Relaxed structures from a DFT study of AlMe2Cl adsorbed on amorphous Al2O3 with 7.2 OH per nm²

They can include metastable forms and reference structures, such as a clean host or a free molecule. Learned potentials proposed many of the starting structures, and made any amorphous part.

A slab (Al37C2ClH20O61), relaxed in r2SCAN+rVV10 with the first 52 atoms held:
121
Lattice="10.3634 0 0 -0.0736 10.699 0 0 0 33" pbc="T T F"
H 0.559 4.656 5
H 9.607 0.713 5.199
H 5.632 10.403 5.731
O 0.467 5.129 5.829
O 9.748 10.666 5.761
H 9.216 6.821 6.071
O 5.081 10.394 6.52
H 5.85 3.325 6.611
H 1.074 0.032 6.696
O 8.667 6.339 6.703
O 9.895 2.857 6.856
O 7.309 9.059 6.923
O 7.394 1.112 7.008
O 5.21 2.731 7.013
O 2.407 3.369 7.13
Al 9.449 4.684 7.081
Al 1.776 5.05 7.104
O 2.843 6.349 7.106
Al 8.641 10.293 7.097
O 1.708 0.529 7.281
Al 1.059 2.227 7.485
Al 5.694 1.061 7.626
O 7.882 4.029 7.639
O 9.609 8.793 7.656
Al 5.698 9.097 7.78
Al 8.473 2.212 7.85
Al 8.071 7.673 7.858
O 3.776 9.044 8.201
Al 3.864 3.176 8.336
O 0.419 4.942 8.326
O 9.387 0.712 8.424
Al 3.141 7.388 8.432
O 4.031 1.361 8.509
O 6.329 7.542 8.528
Al 2.936 10.63 8.5
O 5.972 10.427 8.972
Al 6.879 4.149 9.114
O 0.801 2.328 9.245
O 5.134 4.168 9.174
Al 10.305 8.272 9.16
O 1.593 7.613 9.329
O 9.011 7.104 9.36
O 7.605 2.534 9.503
O 2.728 4.054 9.619
Al 0.226 0.58 9.739
O 4.096 6.629 9.674
Al 0.954 4.024 9.782
O 1.936 10.629 9.955
O 7.274 5.504 10.122
Al 5.875 6.843 10.183
O 9.971 9.604 10.252
Al 4.009 4.947 10.604
Al 5.886 10.121 10.636
Al 8.894 5.931 10.702
O 10.079 4.573 10.959
Al 8.013 1.813 11.091
Al 1.999 7.284 11.083
O 9.726 1.292 11.213
O 6.364 8.448 11.184
O 4.388 10.562 11.476
O 6.886 0.544 11.579
O 2.478 5.649 11.583
O 5.233 5.97 11.62
O 0.294 7.447 11.69
Al 2.558 10.416 11.695
O 4.489 3.587 11.779
Al 10.11 9.155 11.905
O 2.76 8.541 12.057
O 7.606 3.1 12.198
O 2.286 1.488 12.284
O 8.637 5.944 12.512
O 0.908 10.252 12.525
Al 0.397 1.239 12.728
Al 3.515 2.554 12.803
Al 6.003 3.363 12.785
Al 9.722 4.38 12.837
Al 7.069 8.52 12.856
Al 5.351 0.245 13.021
O 8.818 8.638 12.952
O 0.1 2.875 13.331
Al 2.262 5.432 13.316
Al 5.13 6.167 13.323
O 5.079 1.923 13.485
Al 9.959 7.072 13.47
O 0.568 5.535 13.592
O 6.495 7.161 13.789
O 6.589 9.983 13.775
O 2.835 3.837 13.875
O 6.033 4.738 13.919
O 3.498 6.607 13.882
Al 2.851 8.391 13.935
O 3.806 10.081 13.854
O 9.473 0.782 14.022
Al 7.642 5.662 14.092
O 0.989 8.073 14.183
O 8.629 4.197 14.377
Al 9.157 2.504 14.628
H 2.434 3.421 14.667
Al 8.012 10.619 14.676
H 3.699 10.321 14.792
O 8.849 6.784 14.942
H 0.886 8.34 15.106
O 7.599 1.595 15.236
H 8.539 7.634 15.333
H 6.818 1.926 15.682
O 3.012 8.658 15.681
O 8.3 9.358 15.829
Cl 2.652 1.677 15.912
O 10.038 2.729 16.218
H 3.073 7.927 16.293
H 9.986 3.67 16.425
H 8.886 9.533 16.57
H 0.358 10.126 16.791
Al 0.901 1.875 17.296
C 0.31 0.05 17.684
H 9.637 0.001 18.037
H 1.629 4.152 18.276
H 0.857 10.292 18.46
C 1.333 3.18 18.685
H 2.167 2.843 19.307
H 0.493 3.363 19.363

A slab (Al37C2ClH20O61), relaxed in r2SCAN+rVV10 with the first 52 atoms held:
121
Lattice="10.3634 0 0 -0.0736 10.699 0 0 0 33" pbc="T T F"
H 0.559 4.656 5
H 9.607 0.713 5.199
H 5.632 10.403 5.731
O 0.467 5.129 5.829
O 9.748 10.666 5.761
H 9.216 6.821 6.071
O 5.081 10.394 6.52
H 5.85 3.325 6.611
H 1.074 0.032 6.696
O 8.667 6.339 6.703
O 9.895 2.857 6.856
O 7.309 9.059 6.923
O 7.394 1.112 7.008
O 5.21 2.731 7.013
O 2.407 3.369 7.13
Al 9.449 4.684 7.081
Al 1.776 5.05 7.104
O 2.843 6.349 7.106
Al 8.641 10.293 7.097
O 1.708 0.529 7.281
Al 1.059 2.227 7.485
Al 5.694 1.061 7.626
O 7.882 4.029 7.639
O 9.609 8.793 7.656
Al 5.698 9.097 7.78
Al 8.473 2.212 7.85
Al 8.071 7.673 7.858
O 3.776 9.044 8.201
Al 3.864 3.176 8.336
O 0.419 4.942 8.326
O 9.387 0.712 8.424
Al 3.141 7.388 8.432
O 4.031 1.361 8.509
O 6.329 7.542 8.528
Al 2.936 10.63 8.5
O 5.972 10.427 8.972
Al 6.879 4.149 9.114
O 0.801 2.328 9.245
O 5.134 4.168 9.174
Al 10.305 8.272 9.16
O 1.593 7.613 9.329
O 9.011 7.104 9.36
O 7.605 2.534 9.503
O 2.728 4.054 9.619
Al 0.226 0.58 9.739
O 4.096 6.629 9.674
Al 0.954 4.024 9.782
O 1.936 10.629 9.955
O 7.274 5.504 10.122
Al 5.875 6.843 10.183
O 9.971 9.604 10.252
Al 4.009 4.947 10.604
Al 5.884 10.121 10.637
Al 8.893 5.933 10.703
O 10.069 4.561 10.96
Al 8.015 1.81 11.092
Al 1.991 7.288 11.077
O 9.735 1.305 11.22
O 6.366 8.448 11.185
O 4.386 10.555 11.481
O 6.886 0.544 11.578
O 2.466 5.657 11.554
O 5.237 5.966 11.615
O 0.283 7.444 11.681
Al 2.554 10.408 11.693
O 4.473 3.602 11.822
Al 10.104 9.152 11.904
O 2.757 8.533 12.059
O 7.606 3.095 12.204
O 2.287 1.473 12.263
O 8.626 5.943 12.51
O 0.902 10.243 12.53
Al 0.403 1.228 12.743
Al 3.496 2.543 12.828
Al 6 3.348 12.799
Al 9.705 4.374 12.83
Al 7.068 8.516 12.859
Al 5.346 0.232 13.029
O 8.818 8.633 12.959
Al 2.251 5.421 13.282
Al 5.134 6.154 13.316
O 0.145 2.886 13.372
O 5.067 1.911 13.497
Al 9.957 7.071 13.47
O 0.555 5.535 13.569
O 2.611 3.761 13.815
O 6.491 7.156 13.789
O 6.599 9.982 13.779
O 6.032 4.73 13.926
O 3.496 6.559 13.864
Al 2.863 8.359 13.937
O 3.843 10.024 13.86
O 9.434 0.812 13.992
H 1.718 3.362 14.006
Al 7.638 5.661 14.091
O 0.995 8.066 14.183
O 8.624 4.19 14.364
Al 9.14 2.507 14.657
Al 8.013 10.619 14.682
H 3.739 10.254 14.802
O 8.849 6.775 14.944
H 0.861 8.399 15.08
O 7.594 1.586 15.271
H 8.555 7.623 15.348
Cl 2.233 1.198 15.58
O 3.08 8.568 15.68
H 6.853 1.897 15.793
O 8.359 9.369 15.828
O 9.997 2.754 16.245
H 3.073 7.81 16.262
H 10.023 3.702 16.419
H 8.857 9.577 16.623
Al 0.895 1.827 17.231
H 0.257 10.026 17.431
H 2.144 4.021 17.746
C 0.058 0.223 17.999
H 9.329 0.302 18.047
C 1.757 3.187 18.341
H 2.612 2.776 18.887
H 0.394 0.045 19.025
H 1.085 3.611 19.093

A slab (Al37C2ClH20O61), relaxed in r2SCAN+rVV10 with the first 52 atoms held:
121
Lattice="10.3634 0 0 -0.0736 10.699 0 0 0 33" pbc="T T F"
H 0.559 4.656 5
H 9.607 0.713 5.199
H 5.632 10.403 5.731
O 0.467 5.129 5.829
O 9.748 10.666 5.761
H 9.216 6.821 6.071
O 5.081 10.394 6.52
H 5.85 3.325 6.611
H 1.074 0.032 6.696
O 8.667 6.339 6.703
O 9.895 2.857 6.856
O 7.309 9.059 6.923
O 7.394 1.112 7.008
O 5.21 2.731 7.013
O 2.407 3.369 7.13
Al 9.449 4.684 7.081
Al 1.776 5.05 7.104
O 2.843 6.349 7.106
Al 8.641 10.293 7.097
O 1.708 0.529 7.281
Al 1.059 2.227 7.485
Al 5.694 1.061 7.626
O 7.882 4.029 7.639
O 9.609 8.793 7.656
Al 5.698 9.097 7.78
Al 8.473 2.212 7.85
Al 8.071 7.673 7.858
O 3.776 9.044 8.201
Al 3.864 3.176 8.336
O 0.419 4.942 8.326
O 9.387 0.712 8.424
Al 3.141 7.388 8.432
O 4.031 1.361 8.509
O 6.329 7.542 8.528
Al 2.936 10.63 8.5
O 5.972 10.427 8.972
Al 6.879 4.149 9.114
O 0.801 2.328 9.245
O 5.134 4.168 9.174
Al 10.305 8.272 9.16
O 1.593 7.613 9.329
O 9.011 7.104 9.36
O 7.605 2.534 9.503
O 2.728 4.054 9.619
Al 0.226 0.58 9.739
O 4.096 6.629 9.674
Al 0.954 4.024 9.782
O 1.936 10.629 9.955
O 7.274 5.504 10.122
Al 5.875 6.843 10.183
O 9.971 9.604 10.252
Al 4.009 4.947 10.604
Al 5.888 10.111 10.637
Al 8.889 5.933 10.705
O 10.065 4.559 10.958
Al 8.007 1.819 11.092
Al 1.993 7.269 11.082
O 9.735 1.321 11.217
O 6.382 8.447 11.194
O 4.387 10.524 11.495
O 6.876 0.55 11.579
O 2.482 5.653 11.57
O 5.235 5.973 11.618
O 0.286 7.441 11.681
Al 2.549 10.408 11.69
O 4.511 3.571 11.768
Al 10.097 9.134 11.895
O 2.75 8.538 12.057
O 7.605 3.119 12.172
O 2.308 1.431 12.321
O 8.627 5.945 12.512
O 0.876 10.233 12.542
Al 0.386 1.215 12.728
Al 3.487 2.594 12.83
Al 6.003 3.337 12.789
Al 9.705 4.392 12.826
Al 7.076 8.511 12.878
Al 5.362 0.246 13.011
O 8.827 8.633 12.968
O 0.32 2.934 13.316
Al 2.279 5.349 13.313
Al 5.14 6.14 13.32
O 5.058 1.906 13.492
O 0.57 5.551 13.549
Al 9.982 7.074 13.491
H 1.241 3.251 13.675
O 2.65 3.748 13.809
O 6.489 7.152 13.804
O 6.601 9.992 13.783
O 6.049 4.721 13.92
O 3.498 6.578 13.871
Al 2.87 8.338 13.902
O 3.831 9.983 13.918
O 9.389 0.949 13.953
Al 7.652 5.639 14.093
O 1.032 8.089 14.23
O 8.656 4.149 14.324
Al 8.014 10.678 14.67
H 3.861 10.306 14.835
Al 9.133 2.539 14.902
O 8.854 6.764 14.939
H 0.775 8.678 14.962
O 7.556 1.586 15.347
H 8.555 7.604 15.35
O 3.216 8.33 15.761
O 8.407 9.416 15.789
H 6.904 1.76 16.029
H 4.357 1.044 16.055
H 3.172 7.426 16.088
O 10.103 2.718 16.289
H 9.097 9.586 16.436
Cl 1.102 10.42 16.49
H 5.432 10.485 16.58
H 0.242 1.994 16.661
C 4.538 0.255 16.794
Al 3.071 9.579 17.108
H 4.651 0.781 17.75
H 2.235 7.859 18.826
C 3.003 8.638 18.808
H 3.956 8.159 19.055
H 2.774 9.318 19.634

A slab (Al37C2ClH20O61), relaxed in r2SCAN+rVV10 with the first 52 atoms held:
121
Lattice="10.3634 0 0 -0.0736 10.699 0 0 0 33" pbc="T T F"
H 0.559 4.656 5
H 9.607 0.713 5.199
H 5.632 10.403 5.731
O 0.467 5.129 5.829
O 9.748 10.666 5.761
H 9.216 6.821 6.071
O 5.081 10.394 6.52
H 5.85 3.325 6.611
H 1.074 0.032 6.696
O 8.667 6.339 6.703
O 9.895 2.857 6.856
O 7.309 9.059 6.923
O 7.394 1.112 7.008
O 5.21 2.731 7.013
O 2.407 3.369 7.13
Al 9.449 4.684 7.081
Al 1.776 5.05 7.104
O 2.843 6.349 7.106
Al 8.641 10.293 7.097
O 1.708 0.529 7.281
Al 1.059 2.227 7.485
Al 5.694 1.061 7.626
O 7.882 4.029 7.639
O 9.609 8.793 7.656
Al 5.698 9.097 7.78
Al 8.473 2.212 7.85
Al 8.071 7.673 7.858
O 3.776 9.044 8.201
Al 3.864 3.176 8.336
O 0.419 4.942 8.326
O 9.387 0.712 8.424
Al 3.141 7.388 8.432
O 4.031 1.361 8.509
O 6.329 7.542 8.528
Al 2.936 10.63 8.5
O 5.972 10.427 8.972
Al 6.879 4.149 9.114
O 0.801 2.328 9.245
O 5.134 4.168 9.174
Al 10.305 8.272 9.16
O 1.593 7.613 9.329
O 9.011 7.104 9.36
O 7.605 2.534 9.503
O 2.728 4.054 9.619
Al 0.226 0.58 9.739
O 4.096 6.629 9.674
Al 0.954 4.024 9.782
O 1.936 10.629 9.955
O 7.274 5.504 10.122
Al 5.875 6.843 10.183
O 9.971 9.604 10.252
Al 4.009 4.947 10.604
Al 5.885 10.119 10.638
Al 8.892 5.933 10.705
O 10.067 4.557 10.96
Al 8.004 1.811 11.09
Al 1.99 7.279 11.079
O 9.725 1.312 11.205
O 6.364 8.447 11.187
O 4.385 10.55 11.479
O 6.883 0.545 11.577
O 2.464 5.647 11.557
O 5.235 5.968 11.616
O 0.282 7.439 11.683
Al 2.554 10.397 11.709
O 4.481 3.603 11.812
Al 10.097 9.142 11.901
O 2.755 8.521 12.066
O 7.604 3.095 12.203
O 2.274 1.465 12.274
O 8.624 5.935 12.512
O 0.888 10.24 12.53
Al 0.377 1.226 12.711
Al 3.491 2.547 12.796
Al 6.001 3.345 12.808
Al 9.699 4.37 12.831
Al 7.061 8.518 12.865
Al 5.327 0.233 13.037
O 8.81 8.628 12.952
Al 2.251 5.402 13.288
Al 5.134 6.151 13.318
O 0.169 2.884 13.369
O 5.048 1.915 13.494
Al 9.956 7.065 13.476
O 0.554 5.529 13.565
O 2.572 3.721 13.803
O 6.489 7.154 13.79
O 6.581 9.986 13.783
O 3.758 10.085 13.838
H 1.632 3.344 13.875
O 6.033 4.728 13.929
O 3.492 6.541 13.866
Al 2.861 8.349 13.944
O 9.418 0.824 13.964
Al 7.639 5.658 14.099
O 0.996 8.064 14.2
O 8.627 4.177 14.362
Al 9.155 2.503 14.68
Al 8.015 10.613 14.689
H 3.597 10.382 14.753
O 8.849 6.77 14.942
H 1.729 0.605 15.141
H 0.833 8.391 15.095
O 7.614 1.578 15.305
H 8.569 7.626 15.353
H 2.933 1.814 15.665
O 3.146 8.562 15.666
O 8.399 9.337 15.786
C 2.231 1.048 16.011
H 7.016 1.829 16.011
O 10.076 2.742 16.22
H 3.071 7.824 16.269
H 2.797 0.241 16.487
H 10.015 3.663 16.495
H 8.883 9.593 16.585
Al 0.916 1.79 17.275
Cl 10.043 0.17 18.081
H 1.999 3.936 18.206
C 1.484 3.07 18.637
H 0.651 3.454 19.234
H 2.184 2.619 19.346

A slab (Al37C2ClH20O61), relaxed in r2SCAN+rVV10 with the first 52 atoms held:
121
Lattice="10.3634 0 0 -0.0736 10.699 0 0 0 33" pbc="T T F"
H 0.559 4.656 5
H 9.607 0.713 5.199
H 5.632 10.403 5.731
O 0.467 5.129 5.829
O 9.748 10.666 5.761
H 9.216 6.821 6.071
O 5.081 10.394 6.52
H 5.85 3.325 6.611
H 1.074 0.032 6.696
O 8.667 6.339 6.703
O 9.895 2.857 6.856
O 7.309 9.059 6.923
O 7.394 1.112 7.008
O 5.21 2.731 7.013
O 2.407 3.369 7.13
Al 9.449 4.684 7.081
Al 1.776 5.05 7.104
O 2.843 6.349 7.106
Al 8.641 10.293 7.097
O 1.708 0.529 7.281
Al 1.059 2.227 7.485
Al 5.694 1.061 7.626
O 7.882 4.029 7.639
O 9.609 8.793 7.656
Al 5.698 9.097 7.78
Al 8.473 2.212 7.85
Al 8.071 7.673 7.858
O 3.776 9.044 8.201
Al 3.864 3.176 8.336
O 0.419 4.942 8.326
O 9.387 0.712 8.424
Al 3.141 7.388 8.432
O 4.031 1.361 8.509
O 6.329 7.542 8.528
Al 2.936 10.63 8.5
O 5.972 10.427 8.972
Al 6.879 4.149 9.114
O 0.801 2.328 9.245
O 5.134 4.168 9.174
Al 10.305 8.272 9.16
O 1.593 7.613 9.329
O 9.011 7.104 9.36
O 7.605 2.534 9.503
O 2.728 4.054 9.619
Al 0.226 0.58 9.739
O 4.096 6.629 9.674
Al 0.954 4.024 9.782
O 1.936 10.629 9.955
O 7.274 5.504 10.122
Al 5.875 6.843 10.183
O 9.971 9.604 10.252
Al 4.009 4.947 10.604
Al 5.889 10.145 10.649
Al 8.892 5.937 10.722
O 10.041 4.528 10.938
Al 8.035 1.834 11.102
Al 1.989 7.261 11.07
O 9.739 1.313 11.193
O 6.36 8.459 11.177
O 4.379 10.555 11.507
O 6.865 0.614 11.57
O 2.456 5.631 11.559
O 5.223 5.97 11.611
O 0.266 7.408 11.65
Al 2.549 10.38 11.684
O 4.532 3.578 11.792
Al 10.097 9.117 11.899
O 2.752 8.513 12.049
O 2.276 1.451 12.309
O 7.751 3.094 12.343
O 8.608 5.885 12.531
O 0.902 10.216 12.506
Al 0.38 1.196 12.692
Al 3.523 2.539 12.772
Al 6.05 3.33 12.836
Al 9.581 4.342 12.802
Al 7.052 8.462 12.855
O 8.798 8.619 12.934
Al 5.323 0.213 13.069
Al 2.216 5.39 13.291
Al 5.138 6.12 13.317
O 0.062 2.858 13.366
Al 9.919 6.989 13.417
O 5.062 1.905 13.501
O 0.511 5.444 13.54
O 6.593 9.954 13.748
H 1.621 3.333 13.825
O 2.557 3.693 13.776
O 6.446 7.157 13.816
O 9.433 0.712 13.903
O 6.016 4.698 13.922
O 3.479 6.518 13.861
Al 2.842 8.307 13.921
O 3.836 10.01 13.901
O 0.996 7.987 14.133
Al 9.127 2.372 14.614
Al 7.479 5.708 14.562
Al 8.036 10.527 14.648
O 8.579 4.165 14.752
O 8.922 6.818 14.905
H 3.835 10.03 14.879
H 0.863 8.174 15.073
O 7.594 1.492 15.223
H 8.703 7.654 15.373
O 3.027 8.573 15.667
O 8.467 9.345 15.833
H 7.137 1.801 16.013
H 0.595 2.644 16.223
O 10.003 2.582 16.175
H 3.217 7.854 16.268
H 0.691 5.623 16.517
Al 8.986 4.135 16.671
Cl 6.76 5.936 16.651
H 8.008 9.26 16.669
H 6.651 3.096 17.328
C -0.03 5.394 17.31
H 9.906 6.345 17.636
C 7.656 3.159 17.766
H 7.991 2.155 18.049
H 0.532 4.984 18.156
H 7.492 3.711 18.697

A slab (Al36H14O61), relaxed in r2SCAN+rVV10 with the first 52 atoms held:
111
Lattice="10.3634 0 0 -0.0736 10.699 0 0 0 29" pbc="T T F"
H 0.559 4.656 5
H 9.607 0.713 5.199
H 5.632 10.403 5.731
O 0.467 5.129 5.829
O 9.748 10.666 5.761
H 9.216 6.821 6.071
O 5.081 10.394 6.52
H 5.85 3.325 6.611
H 1.074 0.032 6.696
O 8.667 6.339 6.703
O 9.895 2.857 6.856
O 7.309 9.059 6.923
O 7.394 1.112 7.008
O 5.21 2.731 7.013
O 2.407 3.369 7.13
Al 9.449 4.684 7.081
Al 1.776 5.05 7.104
O 2.843 6.349 7.106
Al 8.641 10.293 7.097
O 1.708 0.529 7.281
Al 1.059 2.227 7.485
Al 5.694 1.061 7.626
O 7.882 4.029 7.639
O 9.609 8.793 7.656
Al 8.473 2.212 7.85
Al 5.698 9.097 7.78
Al 8.071 7.673 7.858
O 3.776 9.044 8.201
Al 3.864 3.176 8.336
O 0.419 4.942 8.326
O 9.387 0.712 8.424
Al 3.141 7.388 8.432
O 4.031 1.361 8.509
O 6.329 7.542 8.528
Al 2.936 10.63 8.5
O 5.972 10.427 8.972
Al 6.879 4.149 9.114
O 0.801 2.328 9.245
O 5.134 4.168 9.174
Al 10.305 8.272 9.16
O 1.593 7.613 9.329
O 9.011 7.104 9.36
O 7.605 2.534 9.503
O 2.728 4.054 9.619
Al 0.226 0.58 9.739
O 4.096 6.629 9.674
Al 0.954 4.024 9.782
O 1.936 10.629 9.955
O 7.274 5.504 10.122
Al 5.875 6.843 10.183
O 9.971 9.604 10.252
Al 4.009 4.947 10.604
Al 5.877 10.121 10.641
Al 8.894 5.928 10.706
O 10.07 4.555 10.959
Al 8.004 1.817 11.093
Al 1.99 7.278 11.08
O 9.726 1.316 11.2
O 6.366 8.452 11.193
O 4.378 10.544 11.5
O 6.869 0.554 11.584
O 2.477 5.652 11.567
O 5.235 5.974 11.619
O 0.281 7.435 11.672
Al 2.544 10.4 11.687
O 4.489 3.604 11.811
Al 10.098 9.139 11.902
O 2.747 8.531 12.067
O 7.601 3.119 12.177
O 2.296 1.444 12.296
O 8.627 5.929 12.514
O 0.887 10.241 12.525
Al 0.37 1.227 12.716
Al 3.502 2.55 12.797
Al 6.01 3.341 12.812
Al 9.704 4.349 12.835
Al 7.07 8.513 12.871
Al 5.354 0.233 13.039
O 8.819 8.613 12.955
Al 2.259 5.396 13.297
Al 5.143 6.152 13.322
O 0.221 2.89 13.365
O 5.053 1.911 13.497
Al 9.954 7.051 13.458
O 0.56 5.527 13.556
H 1.611 3.338 13.829
O 2.575 3.714 13.803
O 6.498 7.15 13.803
O 6.613 9.986 13.791
O 9.407 0.843 13.93
O 6.037 4.725 13.934
O 3.499 6.552 13.884
Al 2.851 8.346 13.935
O 3.878 10.002 13.906
Al 7.654 5.631 14.101
O 0.991 8.055 14.177
O 8.649 4.158 14.356
Al 8.022 10.663 14.682
Al 9.237 2.509 14.778
O 8.858 6.761 14.945
H 3.895 10.072 14.878
H 0.85 8.356 15.083
O 7.595 1.603 15.287
H 8.562 7.604 15.348
O 3.032 8.601 15.69
O 8.409 9.422 15.835
H 7.05 1.848 16.034
O 10.125 2.423 16.255
H 3.079 7.855 16.286
H 8.947 9.659 16.593
H 0.119 3.216 16.651
